Relaxed structures: Pmmn Cu3Ge(100) on P-4m2 AlInP2(100) [zincblende (110)]

4 cells of Cu3Ge(100) on 4 of AlInP2(100), with [01-1] along [011]; the film is strained by +0.9% and −4.4% in the plane and +1.8% along its normal. The learned potential PET-MAD placed the film on the substrate, for up to three pairs of terminations. DFT then relaxed up to 6 Å on each side of the interface, with the rest of the substrate held and the rest of the film rigid, and the same atoms of each slab alone.

The interface (20 Al, 72 Cu, 24 Ge, 20 In and 40 P atoms), relaxed in r2SCAN+rVV10:
176
Lattice="3.9996 5.688 0 -11.9988 5.688 0 0 0 44.8" pbc="T T F"
P -6.004 3.938 6.976
P -2.005 3.937 6.976
P 1.995 3.937 6.976
P -6.004 9.625 6.976
In -8.005 5.266 7.559
In -4.005 5.266 7.559
In -0.006 5.266 7.559
In -8.005 10.954 7.559
P 0 1.528 9.114
Al -1.999 2.82 9.065
P -7.999 7.216 9.114
P -4 7.216 9.114
P 0 7.216 9.114
Al -9.998 8.508 9.065
Al -5.999 8.508 9.065
Al -1.999 8.508 9.065
P -5.998 4.105 11.107
P -1.998 4.105 11.107
P 2.001 4.105 11.107
P -5.998 9.793 11.107
In -7.997 5.67 11.155
In -3.997 5.67 11.155
In 0.002 5.67 11.155
In -7.997 11.358 11.155
P 0 1.55 13.123
Al -5.999 2.844 13.123
Al -2 2.844 13.123
Al 2 2.844 13.123
P -7.999 7.238 13.123
P -4 7.238 13.123
P 0 7.238 13.123
Al -5.999 8.532 13.123
In 0 0 15.123
P -5.999 4.138 15.123
P -2 4.138 15.123
P 2 4.138 15.123
In -7.999 5.688 15.123
In -4 5.688 15.123
In 0 5.688 15.123
P -5.999 9.826 15.123
P 0 1.55 17.122
Al -5.999 2.844 17.122
Al -2 2.844 17.122
Al 2 2.844 17.122
P -7.999 7.238 17.122
P -4 7.238 17.122
P 0 7.238 17.122
Al -5.999 8.532 17.122
In 0 0 19.122
P -5.999 4.138 19.122
P -2 4.138 19.122
P 2 4.138 19.122
In -7.999 5.688 19.122
In -4 5.688 19.122
In 0 5.688 19.122
P -5.999 9.826 19.122
P 0.023 1.579 21.111
Al -2.016 2.805 21.104
Al 2.009 2.88 21.113
P -0.034 7.21 21.147
P -7.995 7.276 21.094
Al -5.972 8.515 21.103
Al -2.029 8.493 21.09
P -4.003 7.171 21.168
P 2.007 4.312 23.018
P -5.968 9.868 23.044
P -6.061 4.117 23.062
In -7.987 5.728 23.079
In -11.925 5.751 23.128
P -2.012 3.984 23.156
In -3.995 5.545 23.152
In -0.117 5.654 23.163
P -7.989 7.447 24.944
Al 2.075 3.108 24.998
Al -1.996 2.58 25.097
P -4.127 7.125 25.123
Al -2.128 8.58 25.07
Al -5.954 8.711 25.092
P 0.261 1.584 25.166
P -0.177 7.144 25.218
Cu -10.92 5.718 26.753
Cu -4.02 5.598 26.958
Ge -8.355 6.331 27.037
Cu -4.682 3.09 27.13
Cu -6.529 4.7 27.114
Ge 2.618 4.899 27.132
Cu -7.543 8.998 27.12
Ge -2.253 3.885 27.221
Cu -1.431 6.279 27.179
Cu 0.99 6.783 27.203
Cu -5.813 7.21 27.23
Cu -5.12 9.714 27.227
Cu -0.631 1.884 27.293
Cu 0.214 4.345 27.299
Ge -3.232 8.034 27.441
Cu -10.144 8.125 27.425
Cu -6.889 6.139 29.238
Cu -7.9 10.437 29.224
Cu -1.656 0.819 29.334
Cu -3.348 2.652 29.279
Ge -5.122 4.445 29.315
Cu -2.624 5.182 29.302
Cu -9.446 5.489 29.32
Cu -8.576 7.946 29.302
Cu -0.916 3.308 29.351
Cu -7.659 3.744 29.441
Cu 1.637 4.018 29.409
Ge -0.126 5.86 29.401
Cu -4.394 6.891 29.392
Cu -1.823 7.625 29.384
Ge -6.161 8.712 29.358
Ge 0.8 1.537 29.45
Cu 0.167 4.386 31.449
Cu -0.581 1.94 31.506
Cu -4.814 2.987 31.469
Ge -2.325 3.672 31.512
Cu -6.556 4.809 31.488
Ge 2.689 5.096 31.497
Cu -4.066 5.475 31.479
Cu -10.845 5.786 31.471
Cu -1.581 6.196 31.479
Ge -8.32 6.501 31.46
Cu 0.929 6.909 31.469
Cu -5.839 7.249 31.45
Ge -3.304 7.947 31.499
Cu -10.064 8.301 31.494
Cu -7.596 9.037 31.452
Cu -5.08 9.74 31.52
Cu -1.653 0.85 33.626
Ge 0.84 1.6 33.59
Cu -3.408 2.633 33.62
Cu -0.911 3.337 33.617
Cu -7.653 3.694 33.626
Cu 1.592 4.055 33.62
Ge -5.159 4.444 33.59
Cu -2.653 5.116 33.626
Cu -9.407 5.477 33.62
Ge -0.16 5.866 33.59
Cu -6.911 6.181 33.617
Cu -4.407 6.899 33.62
Cu -1.911 7.603 33.617
Cu -8.653 7.96 33.626
Ge -6.159 8.71 33.59
Cu -7.91 10.447 33.617
Cu -0.582 1.915 35.702
Cu -4.853 3.005 35.698
Ge -2.345 3.648 35.739
Cu 0.147 4.427 35.698
Cu -6.582 4.759 35.702
Ge 2.655 5.07 35.739
Cu -4.12 5.451 35.712
Cu -10.852 5.849 35.698
Cu -1.582 6.181 35.702
Ge -8.344 6.492 35.739
Cu 0.88 6.873 35.712
Cu -5.853 7.271 35.698
Ge -3.345 7.914 35.739
Cu -10.119 8.295 35.712
Cu -7.581 9.025 35.702
Cu -5.12 9.717 35.712
Cu -1.651 0.886 37.814
Cu -3.422 2.668 37.808
Cu -0.884 3.366 37.796
Cu -7.65 3.73 37.814
Cu 1.577 4.09 37.808
Cu -2.651 5.152 37.814
Cu -9.421 5.512 37.808
Cu -6.883 6.21 37.796
Cu -4.422 6.934 37.808
Cu -1.884 7.632 37.796
Cu -8.65 7.996 37.814
Cu -7.883 10.476 37.796
Ge 0.841 1.612 37.939
Ge -5.159 4.456 37.939
Ge -0.159 5.878 37.939
Ge -6.159 8.722 37.939

The strained slab of Pmmn Cu3Ge(100) alone (72 Cu and 24 Ge atoms), relaxed in r2SCAN+rVV10:
96
Lattice="3.9996 5.688 0 -11.9988 5.688 0 0 0 24" pbc="T T F"
Ge -2.327 3.636 6.562
Ge 2.672 5.058 6.562
Ge -8.327 6.48 6.562
Ge -3.327 7.902 6.562
Cu -0.597 1.887 6.694
Cu -4.836 2.934 6.669
Cu 0.163 4.356 6.669
Cu -6.596 4.731 6.694
Cu -4.064 5.43 6.697
Cu -10.835 5.778 6.669
Cu -1.596 6.153 6.694
Cu 0.935 6.852 6.697
Cu -5.836 7.2 6.669
Cu -10.064 8.274 6.697
Cu -7.596 8.997 6.694
Cu -5.064 9.696 6.697
Cu -1.637 0.835 8.817
Ge 0.848 1.577 8.753
Cu -3.37 2.637 8.799
Cu -0.907 3.321 8.805
Cu -7.637 3.679 8.817
Cu 1.629 4.059 8.799
Ge -5.152 4.421 8.753
Cu -2.637 5.101 8.817
Cu -9.369 5.481 8.799
Ge -0.152 5.843 8.753
Cu -6.907 6.165 8.805
Cu -4.37 6.903 8.799
Cu -1.907 7.587 8.805
Cu -8.637 7.945 8.817
Ge -6.152 8.687 8.753
Cu -7.907 10.431 8.805
Cu -0.576 1.925 10.92
Cu -4.827 2.967 10.91
Ge -2.32 3.669 10.949
Cu 0.172 4.389 10.91
Cu -6.576 4.769 10.92
Ge 2.68 5.091 10.949
Cu -4.077 5.47 10.915
Cu -10.827 5.811 10.91
Cu -1.576 6.191 10.92
Ge -8.319 6.513 10.949
Cu 0.923 6.892 10.915
Cu -5.827 7.233 10.91
Ge -3.32 7.935 10.949
Cu -10.076 8.314 10.915
Cu -7.576 9.035 10.92
Cu -5.077 9.736 10.915
Ge 0.853 1.606 13.027
Ge -5.146 4.45 13.027
Ge -0.146 5.872 13.027
Ge -6.146 8.716 13.027
Cu -1.64 0.856 13.062
Cu -3.394 2.639 13.057
Cu -0.898 3.342 13.054
Cu -7.639 3.7 13.062
Cu 1.605 4.061 13.057
Cu -2.64 5.122 13.062
Cu -9.394 5.483 13.057
Cu -6.897 6.186 13.054
Cu -4.394 6.905 13.057
Cu -1.898 7.608 13.054
Cu -8.639 7.966 13.062
Cu -7.897 10.452 13.054
Cu -0.569 1.921 15.139
Cu -4.839 3.011 15.135
Cu 0.16 4.433 15.135
Cu -6.568 4.765 15.139
Cu -4.106 5.456 15.149
Cu -10.839 5.855 15.135
Cu -1.569 6.187 15.139
Cu 0.893 6.878 15.149
Cu -5.839 7.277 15.135
Cu -10.106 8.3 15.149
Cu -7.568 9.031 15.139
Cu -5.106 9.722 15.149
Ge -2.331 3.654 15.175
Ge 2.668 5.076 15.175
Ge -8.331 6.498 15.175
Ge -3.331 7.92 15.175
Cu -3.409 2.674 17.244
Cu -0.87 3.371 17.233
Cu 1.591 4.096 17.244
Cu -9.408 5.518 17.244
Cu -6.87 6.215 17.233
Cu -4.409 6.94 17.244
Cu -1.87 7.637 17.233
Cu -7.87 10.481 17.233
Cu -1.638 0.891 17.251
Cu -7.637 3.735 17.251
Cu -2.637 5.157 17.251
Cu -8.637 8.001 17.251
Ge 0.854 1.617 17.376
Ge -5.145 4.461 17.376
Ge -0.146 5.883 17.376
Ge -6.145 8.727 17.376

The interface (20 Al, 72 Cu, 24 Ge, 20 In and 40 P atoms), relaxed in r2SCAN+rVV10:
176
Lattice="3.9996 5.688 0 -11.9988 5.688 0 0 0 44.8" pbc="T T F"
P -0.003 1.447 6.829
P -8.002 7.135 6.829
P -4.002 7.135 6.829
P -0.003 7.135 6.829
Al -2.002 2.474 7.503
Al -10.001 8.161 7.503
Al -6.002 8.162 7.503
Al -2.002 8.162 7.503
In 0.002 0.021 8.954
In -7.998 5.709 8.954
In -3.998 5.709 8.954
In 0.002 5.709 8.954
P -5.999 4.163 9.121
P -1.999 4.163 9.121
P 2 4.163 9.121
P -5.999 9.851 9.121
P 0.001 1.526 11.041
P -7.998 7.214 11.041
P -3.999 7.214 11.041
P 0.001 7.214 11.041
Al -1.998 2.829 11.098
Al -9.998 8.517 11.098
Al -5.998 8.517 11.098
Al -1.998 8.517 11.098
In 0 0 13.07
P -5.999 4.138 13.07
P -2 4.138 13.07
P 2 4.138 13.07
In -7.999 5.688 13.07
In -4 5.688 13.07
In 0 5.688 13.07
P -5.999 9.826 13.07
P 0 1.55 15.07
Al -5.999 2.844 15.07
Al -2 2.844 15.07
Al 2 2.844 15.07
P -7.999 7.238 15.07
P -4 7.238 15.07
P 0 7.238 15.07
Al -5.999 8.532 15.07
In 0 0 17.069
P -5.999 4.138 17.069
P -2 4.138 17.069
P 2 4.138 17.069
In -7.999 5.688 17.069
In -4 5.688 17.069
In 0 5.688 17.069
P -5.999 9.826 17.069
P 0 1.55 19.069
Al -5.999 2.844 19.069
Al -2 2.844 19.069
Al 2 2.844 19.069
P -7.999 7.238 19.069
P -4 7.238 19.069
P 0 7.238 19.069
Al -5.999 8.532 19.069
P -5.994 4.192 20.996
P -5.991 9.857 21.043
P -1.986 4.091 21.088
P 1.976 4.126 21.098
In -8.002 5.72 21.084
In -3.955 5.67 21.061
In -0.014 5.675 21.063
In 3.98 5.684 21.074
Al -5.993 2.9 22.956
P -3.937 7.259 23.013
P -7.995 7.373 23.014
Al -5.926 8.54 23.008
P -0.015 1.479 23.135
Al -2.016 2.797 23.104
Al 1.945 2.839 23.121
P -0.033 7.249 23.051
P -5.973 4.402 24.746
In -8.017 5.91 25.026
P -5.744 9.738 25.022
In -7.934 11.09 24.961
P -2.065 4.054 25.1
In -0.023 5.736 25.054
In -3.94 5.92 25.146
P 1.912 3.994 25.222
Cu -4.658 8.488 26.823
Ge -6.067 3.468 26.941
Cu -1.763 2.612 26.967
Cu 0.795 3.257 27.259
Cu -3.548 4.265 27.315
Cu -9.459 7.051 27.314
Ge -7.074 7.713 27.342
Cu -8.795 9.519 27.264
Cu -6.305 10.297 27.283
Ge -0.013 0.916 27.397
Cu 1.529 5.821 27.364
Cu -2.846 6.839 27.418
Cu -0.309 7.48 27.355
Cu -5.259 6.088 27.492
Ge -1.009 5.113 27.597
Cu -7.708 5.209 27.556
Ge -3.206 2.8 29.433
Cu -0.717 3.525 29.446
Cu -8.432 8.198 29.446
Cu -5.948 8.868 29.423
Cu -7.699 10.671 29.389
Cu -1.424 1.111 29.454
Cu 1.091 1.8 29.459
Cu -7.468 3.811 29.5
Ge 1.82 4.255 29.49
Cu -5.005 4.56 29.451
Cu -2.519 5.322 29.505
Ge -9.2 5.626 29.485
Cu 0.1 6.052 29.617
Cu -6.718 6.373 29.572
Ge -4.19 7.098 29.576
Cu -1.691 7.735 29.552
Ge -0.019 0.717 31.64
Cu -1.767 2.45 31.595
Cu 0.726 3.18 31.601
Ge -6.033 3.541 31.617
Cu -3.523 4.239 31.604
Ge -1.035 4.975 31.632
Cu -7.771 5.281 31.64
Cu 1.518 5.68 31.631
Cu -5.267 6.004 31.63
Cu -9.511 7.1 31.582
Ge -7.029 7.825 31.636
Cu -4.548 8.516 31.631
Cu -8.757 9.559 31.587
Cu -6.286 10.292 31.6
Cu -2.781 6.696 31.669
Cu -0.265 7.445 31.685
Ge -3.187 2.779 33.734
Ge 1.813 4.201 33.734
Ge -9.186 5.623 33.734
Ge -4.187 7.045 33.734
Cu -1.435 1.042 33.762
Cu 1.061 1.746 33.764
Cu -0.693 3.529 33.77
Cu -7.435 3.886 33.762
Cu -4.938 4.59 33.764
Cu -2.435 5.308 33.762
Cu 0.061 6.012 33.764
Cu -6.693 6.373 33.77
Cu -1.693 7.795 33.77
Cu -8.435 8.152 33.762
Cu -5.938 8.856 33.764
Cu -7.692 10.639 33.77
Cu -1.764 2.463 35.846
Cu -3.493 4.217 35.843
Cu -7.764 5.307 35.846
Cu 1.506 5.639 35.843
Cu -2.764 6.729 35.846
Cu -9.493 7.061 35.843
Cu -4.493 8.483 35.843
Cu -8.764 9.573 35.846
Ge -0.002 0.731 35.883
Cu 0.773 3.194 35.857
Ge -6.001 3.574 35.883
Ge -1.002 4.997 35.883
Cu -5.226 6.038 35.857
Cu -0.227 7.46 35.857
Ge -7.001 7.84 35.883
Cu -6.226 10.304 35.857
Cu -1.463 1.013 37.94
Cu -7.462 3.857 37.94
Cu -2.463 5.279 37.94
Cu -8.462 8.123 37.94
Cu 1.076 1.711 37.952
Cu -0.696 3.493 37.958
Cu -4.924 4.555 37.952
Cu 0.076 5.977 37.952
Cu -6.695 6.337 37.958
Cu -1.696 7.759 37.958
Cu -5.924 8.821 37.952
Cu -7.695 10.603 37.958
Ge -3.187 2.767 38.083
Ge 1.812 4.189 38.083
Ge -9.187 5.611 38.083
Ge -4.187 7.033 38.083
